Relaxed structures from a DFT study of one H2 molecule in hydrogenated amorphous silicon carbonitride (SiCN:H) with 39% H (modelled as Si36N22C28H54)

They can include metastable forms, forms that only their symmetry keeps from distorting, and reference structures, such as a clean host or a free molecule. Many lattices were held, and may come from another functional. Learned potentials proposed many of the starting structures, and made any amorphous part.

A cell of the film with one added H2 (28 C, 56 H, 22 N and 36 Si atoms), relaxed in r2SCAN+rVV10:
142
Lattice="11.5256 -0.1591 -0.205 -0.1579 11.5632 0.3042 -0.2046 0.3051 11.4798" pbc="T T T"
C 0.597 6.875 0.226
H 10.508 8.945 0.231
H -0.043 3.499 0.299
C 5.909 3.789 0.261
Si 0.427 8.753 0.304
Si 5.956 1.938 0.368
C 5.523 7.554 0.353
H 8.157 1.094 0.509
H 4.919 4.153 0.567
H 1.579 6.616 0.638
Si 10.81 5.585 0.744
H 5.314 6.532 0.705
H 6.648 4.261 0.919
C 11.442 3.834 1.073
N 2.226 2.064 1.536
H 10.627 3.332 1.621
N 5.698 10.331 1.575
N 1.246 9.412 1.714
Si 2.945 9.663 1.7
H 2.555 4.597 1.78
Si 5.609 8.609 1.937
N 5.635 1.449 1.974
H 9.003 6.138 1.977
H 7.859 8.377 2.064
Si 1.519 3.591 2.16
N 10.007 6.207 2.151
H 9.984 9.058 2.176
H 3.593 7.345 2.294
H 5.001 2.154 2.351
N 3.35 11.145 2.572
H 1.481 6.309 2.653
C 3.882 8.331 2.708
Si 5.085 11.395 2.745
Si 2.482 0.863 2.808
H 7.576 5.341 2.801
N 7.104 8.331 2.75
H 0.023 0.491 2.867
H 4.648 4.796 3.064
C 10.466 8.909 3.148
H 6.703 2.741 3.274
Si 0.631 9.721 3.322
H 8.287 0.947 3.407
H 9.05 3.488 3.641
Si 10.275 7.104 3.61
C 0.732 11.589 3.666
H 9.908 9.529 3.845
Si 1.491 5.807 4.047
N 3.331 1.736 4.093
C 1.215 3.917 4.103
Si 7.901 5.506 4.245
C 6.252 2.865 4.258
H 0.741 0.173 4.441
Si 5.255 4.421 4.373
Si 3.123 8.2 4.449
Si 7.611 8.538 4.381
Si 7.63 0.131 4.465
N 1.462 8.758 4.513
C 5.653 11.309 4.47
Si 5.014 1.437 4.63
C 9.043 3.955 4.643
C 8.738 7.097 4.649
C -0.023 6.399 4.949
N 2.867 6.48 4.858
N 8.211 10.134 4.863
Si 10.984 4.385 4.979
N 6.328 5.637 4.979
Si 2.554 2.979 5.157
N 6.212 8.384 5.334
H 9.062 10.152 5.419
Si 7.661 2.879 5.533
C 4.024 4.064 5.689
H 9.08 6.998 5.687
Si 5.416 9.875 5.712
N 7.763 1.134 5.943
Si 0.719 7.913 5.887
C 3.75 9.206 5.903
H 10 8.859 6.028
H 2.986 9.977 5.981
H 10.883 0.456 6.091
H 10.186 0.703 6.212
Si 6.044 6.881 6.152
H 11.287 3.9 6.347
Si 3.364 5.625 6.323
H 2.338 11.403 6.303
C 4.876 1.391 6.413
C 10.932 8.746 6.57
Si 3.177 0.75 6.947
H 0.995 1.942 6.912
C 2.045 2.256 6.893
Si 6.446 0.695 7.049
Si 5.051 3.164 6.973
N 4.532 6.713 6.968
H -0.194 9.89 7.04
C 6.89 3.646 7.066
H 7.027 4.725 7.099
H 7.121 6.804 7.178
N 1.873 7.773 7.244
Si 3.589 8.121 7.395
C 6.068 10.444 7.355
H 10.677 8.235 7.508
N 2.328 5.038 7.598
H 6.963 9.866 7.62
H 7.289 3.242 7.998
H 1.359 7.658 8.115
H 1.883 5.725 8.192
Si 2.553 3.456 8.295
N 4.247 3.097 8.511
N 6.343 1.306 8.687
Si 4.913 10.289 8.796
H 8.959 11.088 8.834
N 4.149 8.716 8.936
C 3.457 11.551 8.88
H 9.577 1.089 9.228
Si 4.641 1.534 9.166
C 9.039 0.154 9.424
H 0.962 8.915 9.437
H -0.15 10.261 9.621
Si 7.272 0.488 9.889
H 9.656 5.307 9.998
C 2 3.438 10.126
C 0.727 9.775 10.068
H 0.903 3.441 10.212
Si 2.199 10.92 10.226
C 6.005 10.564 10.299
H 2.336 4.434 10.468
H 9.388 11.189 10.546
H 0.443 6.897 10.641
N 1.647 0.694 10.741
H 5.88 4.432 10.713
H 8.833 6.715 10.681
H 2.906 7.262 10.665
Si 3.898 8.367 10.656
H 6.463 9.654 10.687
H 0.644 0.671 10.893
C 9.262 5.736 10.928
C 4.372 1.391 10.973
N 7.222 1.509 11.289
Si 2.543 2.03 11.329
H 8.444 5.085 11.258
H 6.291 7.786 11.328
C 3.282 9.97 11.402
Si 4.752 11.081 11.547

A cell of the film with one added H2 (28 C, 56 H, 22 N and 36 Si atoms), relaxed in r2SCAN+rVV10:
142
Lattice="11.5256 -0.1591 -0.205 -0.1579 11.5632 0.3042 -0.2046 0.3051 11.4798" pbc="T T T"
C 0.571 6.873 0.217
H 10.502 8.958 0.223
H -0.043 3.495 0.304
C 5.893 3.794 0.266
C 5.525 7.558 0.348
Si 0.419 8.753 0.3
Si 5.945 1.943 0.371
H 8.15 1.109 0.51
H 4.902 4.156 0.574
H 1.557 6.608 0.617
Si 10.797 5.573 0.749
H 5.322 6.534 0.697
H 6.632 4.268 0.923
C 11.445 3.829 1.079
N 2.224 2.062 1.537
H 10.632 3.325 1.628
N 5.695 10.334 1.575
N 1.242 9.409 1.709
Si 2.942 9.661 1.697
H 2.558 4.596 1.784
Si 5.607 8.611 1.934
N 5.622 1.451 1.976
H 8.996 6.118 1.992
H 7.857 8.366 2.065
Si 1.52 3.591 2.163
N 10.001 6.2 2.157
H 9.985 9.051 2.169
H 3.594 7.343 2.29
H 4.982 2.153 2.351
N 3.345 11.142 2.574
H 1.475 6.309 2.652
C 3.882 8.329 2.703
Si 5.08 11.395 2.747
Si 2.478 0.862 2.809
H 7.57 5.342 2.803
N 7.101 8.33 2.75
H 0.02 0.489 2.855
H 4.646 4.795 3.065
C 10.463 8.906 3.144
H 6.7 2.742 3.274
Si 0.628 9.72 3.317
H 8.285 0.947 3.405
H 9.048 3.491 3.643
Si 10.271 7.103 3.611
C 0.724 11.589 3.664
H 9.899 9.529 3.836
Si 1.488 5.81 4.047
N 3.328 1.736 4.093
C 1.213 3.92 4.105
Si 7.897 5.506 4.247
C 6.252 2.865 4.258
H 0.723 0.175 4.439
Si 5.252 4.42 4.374
Si 3.124 8.2 4.444
Si 7.606 8.538 4.381
Si 7.631 0.132 4.466
N 1.464 8.758 4.505
C 5.652 11.31 4.47
Si 5.013 1.438 4.63
C 9.041 3.958 4.645
C 8.734 7.097 4.651
N 2.866 6.481 4.856
N 8.21 10.134 4.861
Si 10.981 4.39 4.981
N 6.323 5.638 4.98
C -0.024 6.404 4.951
Si 2.55 2.979 5.157
N 6.21 8.385 5.336
H 9.051 10.142 5.431
Si 7.662 2.877 5.534
C 4.021 4.064 5.689
H 9.076 6.998 5.689
Si 5.414 9.877 5.712
N 7.767 1.133 5.943
Si 0.718 7.924 5.882
C 3.749 9.207 5.9
H 9.987 8.835 6.029
H 2.985 9.977 5.977
Si 6.039 6.881 6.152
H 11.285 3.907 6.35
Si 3.36 5.626 6.322
H 2.343 11.403 6.299
C 4.875 1.393 6.412
C 10.941 8.788 6.543
Si 3.177 0.75 6.945
H 0.987 1.931 6.904
C 2.037 2.253 6.89
H -0.202 9.961 6.921
Si 6.447 0.698 7.048
Si 5.049 3.165 6.973
N 4.528 6.713 6.969
C 6.888 3.647 7.066
H 7.026 4.726 7.096
H 7.115 6.803 7.179
N 1.869 7.777 7.242
Si 3.586 8.123 7.394
C 6.066 10.447 7.355
H 10.733 8.347 7.525
N 2.321 5.037 7.595
H 6.962 9.871 7.62
H 7.287 3.245 7.999
H 1.353 7.657 8.111
H 1.873 5.723 8.188
Si 2.545 3.454 8.293
N 4.239 3.097 8.508
N 6.338 1.31 8.686
Si 4.913 10.292 8.797
H 8.977 11.201 8.795
H 8.39 8.279 8.903
N 4.147 8.718 8.935
C 3.454 11.552 8.879
Si 4.636 1.536 9.165
H 9.573 1.149 9.308
H 8.812 8.731 9.319
C 9.042 0.197 9.429
H 0.972 8.909 9.439
H -0.148 10.252 9.61
Si 7.268 0.5 9.892
H 9.629 5.315 10.002
C 1.992 3.437 10.125
C 0.728 9.771 10.065
H 0.896 3.441 10.211
Si 2.197 10.92 10.225
C 6.006 10.571 10.299
H 2.328 4.434 10.465
H 9.386 11.18 10.518
H 0.405 6.9 10.631
N 1.641 0.693 10.74
H 5.863 4.437 10.718
H 2.904 7.264 10.668
Si 3.897 8.369 10.655
H 6.464 9.662 10.69
H 8.714 6.621 10.764
H 0.639 0.669 10.891
C 4.366 1.393 10.972
C 9.231 5.675 10.959
N 7.212 1.518 11.293
Si 2.536 2.029 11.328
H 8.483 4.945 11.289
H 6.292 7.797 11.321
C 3.281 9.972 11.4
Si 4.75 11.084 11.547

A cell of the film with one added H2 (28 C, 56 H, 22 N and 36 Si atoms), relaxed in r2SCAN+rVV10:
142
Lattice="11.5256 -0.1591 -0.205 -0.1579 11.5632 0.3042 -0.2046 0.3051 11.4798" pbc="T T T"
C 0.582 6.87 0.223
H 10.51 8.951 0.23
H -0.041 3.504 0.298
C 5.899 3.79 0.266
Si 0.427 8.75 0.305
Si 5.954 1.939 0.37
C 5.528 7.553 0.352
H 8.16 1.105 0.508
H 4.901 4.147 0.556
H 1.567 6.604 0.623
H 5.318 6.531 0.705
Si 10.802 5.581 0.756
H 6.622 4.263 0.941
C 11.442 3.832 1.076
N 2.228 2.064 1.537
H 10.631 3.322 1.621
N 5.701 10.331 1.576
N 1.249 9.409 1.713
Si 2.949 9.661 1.7
H 2.555 4.6 1.774
Si 5.614 8.609 1.937
N 5.633 1.448 1.976
H 9.008 6.14 1.996
H 7.865 8.376 2.067
Si 1.521 3.594 2.158
N 10.013 6.205 2.169
H 9.991 9.051 2.178
H 3.599 7.343 2.294
H 4.997 2.153 2.352
N 3.352 11.144 2.573
H 1.48 6.314 2.656
C 3.888 8.329 2.707
Si 5.087 11.394 2.748
Si 2.485 0.863 2.809
H 7.577 5.343 2.804
N 7.108 8.329 2.752
H 0.027 0.488 2.855
H 4.654 4.794 3.066
C 10.47 8.91 3.153
H 6.707 2.741 3.275
Si 0.636 9.72 3.321
H 8.291 0.944 3.406
H 9.053 3.489 3.643
Si 10.279 7.107 3.623
C 0.732 11.59 3.665
H 9.908 9.535 3.844
N 3.335 1.737 4.093
C 1.219 3.921 4.1
Si 1.494 5.813 4.05
Si 7.903 5.506 4.248
C 6.258 2.864 4.26
H 0.731 0.179 4.439
Si 5.259 4.42 4.376
Si 3.131 8.198 4.448
Si 7.612 8.537 4.384
Si 7.637 0.13 4.468
N 1.471 8.757 4.508
C 5.658 11.309 4.471
Si 5.019 1.437 4.631
C 9.046 3.957 4.645
C 8.74 7.096 4.657
N 2.875 6.479 4.857
N 8.214 10.132 4.864
Si 10.989 4.387 4.974
N 6.33 5.636 4.983
C -0.017 6.404 4.961
Si 2.556 2.979 5.155
N 6.214 8.383 5.337
H 9.056 10.139 5.434
Si 7.668 2.876 5.535
C 4.027 4.063 5.69
H 9.076 6.993 5.697
Si 5.42 9.875 5.713
N 7.774 1.131 5.944
Si 0.723 7.931 5.889
C 3.754 9.207 5.903
H 9.979 8.812 6.045
H 2.99 9.977 5.979
Si 6.046 6.88 6.156
H 11.299 3.886 6.335
Si 3.367 5.625 6.323
H 2.348 11.405 6.299
C 4.882 1.391 6.414
C 10.95 8.825 6.528
H -0.211 10.016 6.814
Si 3.183 0.75 6.946
H 0.994 1.932 6.906
C 2.044 2.255 6.89
Si 6.454 0.695 7.049
Si 5.055 3.163 6.974
N 4.533 6.713 6.971
C 6.895 3.645 7.068
H 7.035 4.724 7.1
H 7.122 6.804 7.184
N 1.873 7.783 7.246
Si 3.59 8.123 7.396
C 6.072 10.444 7.357
H 10.789 8.458 7.547
N 2.329 5.039 7.601
H 6.966 9.864 7.622
H 10.96 5.654 7.808
H 7.293 3.241 7.999
H 1.357 7.633 8.111
H 1.92 5.729 8.217
H 10.527 6.08 8.244
Si 2.553 3.454 8.294
N 4.247 3.095 8.51
N 6.346 1.306 8.687
Si 4.918 10.29 8.798
H 8.965 11.11 8.83
N 4.153 8.716 8.937
C 3.46 11.55 8.88
Si 4.644 1.533 9.166
H 9.585 1.096 9.255
C 9.044 0.159 9.431
H 0.978 8.908 9.442
H -0.143 10.25 9.616
Si 7.275 0.491 9.892
C 2 3.437 10.125
H 9.539 5.166 10.094
C 0.734 9.769 10.069
H 0.903 3.442 10.211
Si 2.203 10.918 10.227
C 6.009 10.566 10.3
H 2.336 4.433 10.466
H 9.387 11.179 10.547
H 8.869 6.711 10.64
H 0.415 6.894 10.637
N 1.648 0.692 10.742
H 5.887 4.437 10.723
H 2.908 7.263 10.666
Si 3.902 8.367 10.657
H 6.468 9.656 10.689
H 0.646 0.668 10.895
C 4.374 1.39 10.973
C 9.218 5.726 10.978
N 7.222 1.513 11.291
Si 2.543 2.029 11.329
H 6.295 7.784 11.327
H 8.356 5.194 11.396
C 3.286 9.97 11.403
Si 4.755 11.081 11.549

A cell of the film with one added H2 (28 C, 56 H, 22 N and 36 Si atoms), relaxed in r2SCAN+rVV10:
142
Lattice="11.5256 -0.1591 -0.205 -0.1579 11.5632 0.3042 -0.2046 0.3051 11.4798" pbc="T T T"
C 0.597 6.888 0.235
H 10.504 8.959 0.23
H -0.05 3.506 0.3
C 5.922 3.788 0.263
Si 0.424 8.766 0.308
Si 5.963 1.936 0.366
C 5.517 7.553 0.351
H 8.179 1.113 0.486
H 10.492 0.879 0.61
H 4.932 4.154 0.568
Si 10.809 5.594 0.746
H 5.307 6.531 0.703
H 1.577 6.631 0.651
H 10.413 0.159 0.793
H 6.661 4.256 0.924
C 11.438 3.842 1.075
N 2.211 2.059 1.541
H 10.619 3.347 1.624
N 5.694 10.33 1.576
N 1.239 9.432 1.717
Si 2.942 9.67 1.701
H 2.552 4.592 1.784
Si 5.603 8.609 1.936
N 5.642 1.448 1.973
H 8.999 6.117 1.991
H 7.853 8.351 2.063
Si 1.512 3.591 2.164
N 10.004 6.212 2.152
H 9.991 9.052 2.167
H 3.584 7.349 2.29
H 5.016 2.158 2.353
N 3.35 11.151 2.573
H 1.477 6.309 2.656
C 3.876 8.332 2.706
N 7.097 8.325 2.75
Si 5.085 11.397 2.746
Si 2.481 0.865 2.817
H 7.574 5.342 2.804
H 0.017 0.519 3.007
H 4.648 4.797 3.067
C 10.463 8.915 3.146
H 6.706 2.744 3.277
Si 0.629 9.729 3.329
H 8.286 0.946 3.404
H 9.049 3.49 3.645
Si 10.271 7.109 3.611
C 0.75 11.587 3.722
H 9.89 9.536 3.832
N 3.335 1.744 4.093
C 1.21 3.92 4.107
Si 1.487 5.81 4.051
Si 7.899 5.507 4.249
C 6.254 2.867 4.26
Si 5.254 4.421 4.376
Si 3.121 8.199 4.447
Si 7.603 8.537 4.38
H 0.839 0.124 4.512
Si 7.631 0.133 4.466
N 1.46 8.754 4.509
C 5.652 11.311 4.47
Si 5.015 1.44 4.631
C 9.042 3.958 4.646
C 8.734 7.099 4.65
N 2.865 6.48 4.86
N 8.207 10.133 4.859
Si 10.981 4.39 4.983
N 6.326 5.638 4.983
C -0.027 6.404 4.953
Si 2.552 2.982 5.158
N 6.206 8.386 5.334
H 9.051 10.142 5.426
Si 7.664 2.877 5.536
C 4.023 4.065 5.692
H 9.076 7.002 5.688
Si 5.412 9.877 5.711
N 7.768 1.132 5.943
Si 0.716 7.921 5.887
C 3.747 9.207 5.901
H 9.99 8.844 6.02
H 2.982 9.977 5.978
Si 6.04 6.883 6.155
Si 3.362 5.626 6.325
H 2.348 11.403 6.303
C 4.877 1.393 6.413
H 11.285 3.909 6.352
C 10.934 8.781 6.549
Si 3.179 0.752 6.947
H 0.989 1.933 6.906
C 2.039 2.255 6.892
H -0.204 9.948 6.949
Si 6.447 0.696 7.048
Si 5.051 3.165 6.975
N 4.528 6.715 6.97
C 6.889 3.646 7.068
H 7.028 4.725 7.1
H 7.117 6.809 7.181
N 1.867 7.776 7.245
Si 3.584 8.123 7.395
C 6.063 10.445 7.355
H 10.707 8.326 7.522
N 2.324 5.038 7.599
H 6.956 9.863 7.62
H 7.289 3.243 8
H 1.353 7.661 8.116
H 1.877 5.724 8.191
Si 2.548 3.455 8.296
N 4.242 3.096 8.511
N 6.34 1.305 8.685
H 8.89 11.161 8.715
Si 4.909 10.291 8.796
N 4.143 8.718 8.936
C 3.454 11.554 8.881
Si 4.64 1.535 9.167
H 9.614 1.034 9.282
H 0.962 8.916 9.444
H -0.15 10.265 9.618
C 8.862 11.68 9.68
Si 7.272 0.484 9.883
H 9.665 5.318 9.996
C 1.998 3.44 10.13
C 0.725 9.78 10.069
H 0.902 3.443 10.218
Si 2.198 10.923 10.226
C 6 10.564 10.299
H 9.345 11.029 10.418
H 2.336 4.437 10.468
N 1.646 0.698 10.741
H 5.895 4.432 10.716
H 8.834 6.723 10.678
H 0.448 6.909 10.651
H 2.901 7.264 10.664
Si 3.893 8.369 10.656
H 6.46 9.654 10.686
H 0.65 0.656 10.931
C 9.265 5.744 10.924
C 4.373 1.393 10.975
N 7.227 1.505 11.282
Si 2.54 2.031 11.333
H 8.449 5.09 11.25
H 6.285 7.784 11.327
C 3.278 9.972 11.403
Si 4.75 11.081 11.548

A cell of the film with one added H2 (28 C, 56 H, 22 N and 36 Si atoms), relaxed in r2SCAN+rVV10:
142
Lattice="11.5256 -0.1591 -0.205 -0.1579 11.5632 0.3042 -0.2046 0.3051 11.4798" pbc="T T T"
C 0.573 6.878 0.248
H -0.042 3.502 0.328
C 5.897 3.796 0.292
Si 0.419 8.757 0.33
H 10.502 8.962 0.253
Si 5.948 1.944 0.398
C 5.523 7.559 0.377
H 8.15 1.105 0.538
H 4.905 4.157 0.598
H 1.558 6.613 0.648
H 5.318 6.536 0.727
Si 10.798 5.579 0.778
H 6.634 4.27 0.95
C 11.444 3.834 1.105
N 2.224 2.066 1.565
N 5.695 10.336 1.602
H 10.632 3.328 1.651
N 1.242 9.414 1.738
Si 2.943 9.665 1.725
H 2.557 4.6 1.812
N 5.625 1.453 2.003
H 8.997 6.123 2.021
Si 5.607 8.613 1.962
H 7.857 8.371 2.093
Si 1.52 3.595 2.19
N 10.002 6.202 2.188
H 9.988 9.051 2.195
H 3.593 7.347 2.319
H 4.987 2.157 2.379
N 3.346 11.146 2.601
H 1.475 6.313 2.681
C 3.882 8.332 2.732
Si 2.479 0.865 2.837
H 7.571 5.346 2.832
N 7.1 8.333 2.778
Si 5.08 11.398 2.774
H 0.02 0.493 2.884
H 4.647 4.797 3.093
C 10.463 8.91 3.172
H 6.701 2.744 3.302
Si 0.629 9.723 3.346
H 8.285 0.95 3.434
Si 10.271 7.107 3.641
H 9.049 3.494 3.672
C 0.725 11.592 3.692
H 9.897 9.534 3.86
N 3.328 1.74 4.121
C 1.212 3.923 4.132
Si 1.487 5.813 4.076
C 6.252 2.868 4.287
Si 7.898 5.51 4.276
Si 5.252 4.423 4.402
Si 7.607 8.541 4.409
Si 7.631 0.135 4.495
H 0.724 0.179 4.467
Si 3.124 8.203 4.473
N 1.464 8.761 4.534
C 5.652 11.313 4.498
Si 5.013 1.441 4.657
C 9.041 3.961 4.674
C 8.734 7.101 4.68
N 2.866 6.484 4.884
N 8.21 10.137 4.889
Si 10.981 4.393 5.009
N 6.324 5.64 5.008
C -0.024 6.407 4.981
Si 2.55 2.982 5.184
N 6.211 8.388 5.366
H 9.049 10.145 5.462
Si 7.662 2.88 5.562
C 4.021 4.067 5.717
H 9.075 7.003 5.719
Si 5.414 9.88 5.74
Si 0.72 7.927 5.911
C 3.749 9.21 5.928
N 7.767 1.136 5.971
H 9.994 8.847 6.047
H 2.984 9.98 6.005
Si 6.039 6.884 6.18
Si 3.36 5.628 6.35
H 2.343 11.406 6.327
C 4.875 1.396 6.44
H 11.285 3.908 6.377
C 10.944 8.794 6.568
H 0.986 1.934 6.932
C 2.037 2.256 6.918
H -0.194 9.965 6.95
Si 3.177 0.752 6.973
Si 5.048 3.168 7
N 4.528 6.716 6.997
Si 6.446 0.701 7.076
C 6.888 3.649 7.094
H 7.026 4.728 7.124
H 7.115 6.802 7.207
N 1.869 7.781 7.271
Si 3.586 8.126 7.421
C 6.065 10.45 7.383
H 10.727 8.353 7.548
N 2.321 5.04 7.623
H 6.96 9.874 7.649
H 7.287 3.248 8.027
H 1.354 7.664 8.14
H 1.874 5.727 8.216
Si 2.545 3.457 8.321
N 4.239 3.099 8.536
N 6.339 1.312 8.714
H 8.385 8.231 8.836
Si 4.912 10.294 8.824
H 8.972 11.193 8.818
C 3.454 11.555 8.907
N 4.146 8.721 8.963
Si 4.636 1.538 9.193
H 9.569 1.147 9.317
H 8.676 8.746 9.292
C 9.041 0.195 9.449
H 0.972 8.912 9.469
H -0.149 10.253 9.638
Si 7.269 0.499 9.918
H 9.625 5.337 10.028
C 0.727 9.774 10.094
H 0.897 3.445 10.239
C 1.994 3.441 10.153
C 6.005 10.571 10.327
Si 2.196 10.923 10.252
H 2.33 4.437 10.493
H 9.393 11.185 10.538
H 5.867 4.439 10.744
H 0.407 6.904 10.661
H 2.902 7.268 10.695
Si 3.896 8.372 10.683
H 6.462 9.662 10.718
N 1.642 0.697 10.768
H 8.715 6.641 10.802
H 0.639 0.673 10.919
C 4.367 1.396 11
C 9.23 5.692 10.988
N 7.215 1.517 11.32
H 8.481 4.962 11.315
H 6.289 7.795 11.348
Si 2.538 2.033 11.356
C 3.28 9.975 11.428
Si 4.75 11.087 11.575

A cell of the film with one added H2 (28 C, 56 H, 22 N and 36 Si atoms), relaxed in r2SCAN+rVV10:
142
Lattice="11.5256 -0.1591 -0.205 -0.1579 11.5632 0.3042 -0.2046 0.3051 11.4798" pbc="T T T"
C 0.568 6.878 0.244
H -0.039 3.502 0.327
C 5.895 3.797 0.291
Si 0.419 8.759 0.328
H 10.503 8.966 0.251
Si 5.947 1.946 0.398
C 5.523 7.56 0.375
H 8.152 1.11 0.537
H 4.904 4.158 0.6
H 1.554 6.612 0.643
H 5.321 6.536 0.724
Si 10.796 5.578 0.776
H 6.635 4.273 0.946
C 11.447 3.834 1.103
N 2.225 2.067 1.564
N 5.695 10.336 1.602
H 10.634 3.328 1.65
N 1.242 9.414 1.737
Si 2.942 9.665 1.724
H 2.559 4.6 1.811
N 5.624 1.454 2.003
H 8.995 6.119 2.021
Si 5.607 8.614 1.961
H 7.856 8.358 2.09
Si 1.521 3.595 2.189
N 10 6.201 2.186
H 9.987 9.051 2.193
H 3.593 7.347 2.318
H 4.985 2.157 2.378
N 3.345 11.147 2.6
H 1.475 6.313 2.679
C 3.881 8.333 2.73
Si 2.478 0.865 2.836
H 7.57 5.345 2.83
N 7.099 8.33 2.776
Si 5.08 11.398 2.773
H 0.021 0.492 2.877
H 4.646 4.797 3.092
C 10.463 8.909 3.169
H 6.701 2.745 3.301
Si 0.628 9.723 3.345
H 8.284 0.95 3.431
Si 10.271 7.106 3.639
H 9.048 3.494 3.67
C 0.724 11.592 3.689
H 9.897 9.532 3.858
N 3.328 1.74 4.12
C 1.213 3.923 4.131
Si 1.488 5.813 4.074
C 6.252 2.869 4.286
Si 7.897 5.509 4.274
Si 5.252 4.423 4.401
Si 7.606 8.541 4.406
Si 7.631 0.135 4.492
H 0.72 0.181 4.463
Si 3.124 8.203 4.472
N 1.464 8.762 4.533
C 5.652 11.313 4.497
Si 5.013 1.441 4.657
C 9.041 3.961 4.672
C 8.734 7.1 4.677
N 2.866 6.484 4.883
N 8.209 10.137 4.885
Si 10.982 4.394 5.008
N 6.323 5.641 5.007
C -0.024 6.407 4.979
Si 2.55 2.983 5.184
N 6.209 8.388 5.362
H 9.051 10.145 5.455
Si 7.663 2.879 5.561
C 4.021 4.067 5.716
H 9.074 7.002 5.716
Si 5.414 9.88 5.739
Si 0.719 7.927 5.91
C 3.749 9.21 5.928
N 7.767 1.135 5.97
H 2.984 9.98 6.004
H 9.99 8.841 6.051
Si 6.039 6.885 6.179
Si 3.36 5.629 6.349
H 2.343 11.406 6.326
C 4.875 1.396 6.439
H 11.286 3.91 6.376
C 10.94 8.788 6.571
H 0.987 1.935 6.931
C 2.037 2.257 6.917
Si 3.177 0.753 6.972
Si 5.049 3.168 6.999
N 4.528 6.717 6.996
H -0.201 9.959 6.959
Si 6.447 0.701 7.075
C 6.888 3.649 7.093
H 7.026 4.728 7.122
H 7.115 6.805 7.206
N 1.869 7.781 7.269
Si 3.586 8.126 7.421
C 6.065 10.45 7.382
H 10.724 8.34 7.549
N 2.322 5.041 7.622
H 6.962 9.874 7.647
H 7.288 3.249 8.025
H 1.354 7.659 8.138
H 1.875 5.727 8.216
Si 2.546 3.458 8.32
N 4.24 3.1 8.535
N 6.339 1.313 8.713
Si 4.913 10.295 8.824
H 8.976 11.213 8.812
H 8.353 8.254 8.948
C 3.455 11.555 8.906
N 4.148 8.721 8.962
Si 4.637 1.539 9.192
H 9.569 1.156 9.333
H 8.744 8.752 9.341
C 9.043 0.202 9.45
H 0.974 8.913 9.467
H -0.148 10.254 9.636
Si 7.269 0.502 9.918
H 9.627 5.362 10.018
C 0.728 9.775 10.092
H 0.899 3.446 10.239
C 1.995 3.441 10.152
C 6.006 10.573 10.326
Si 2.197 10.924 10.251
H 2.333 4.437 10.492
H 9.392 11.181 10.533
H 5.862 4.439 10.742
H 0.401 6.906 10.657
H 2.901 7.269 10.694
Si 3.896 8.372 10.682
H 6.463 9.664 10.718
N 1.643 0.697 10.767
H 8.673 6.609 10.829
H 0.64 0.675 10.916
C 4.367 1.396 10.999
C 9.226 5.676 10.989
N 7.214 1.52 11.32
H 8.507 4.91 11.301
H 6.29 7.801 11.347
Si 2.538 2.033 11.355
C 3.281 9.976 11.427
Si 4.75 11.088 11.574
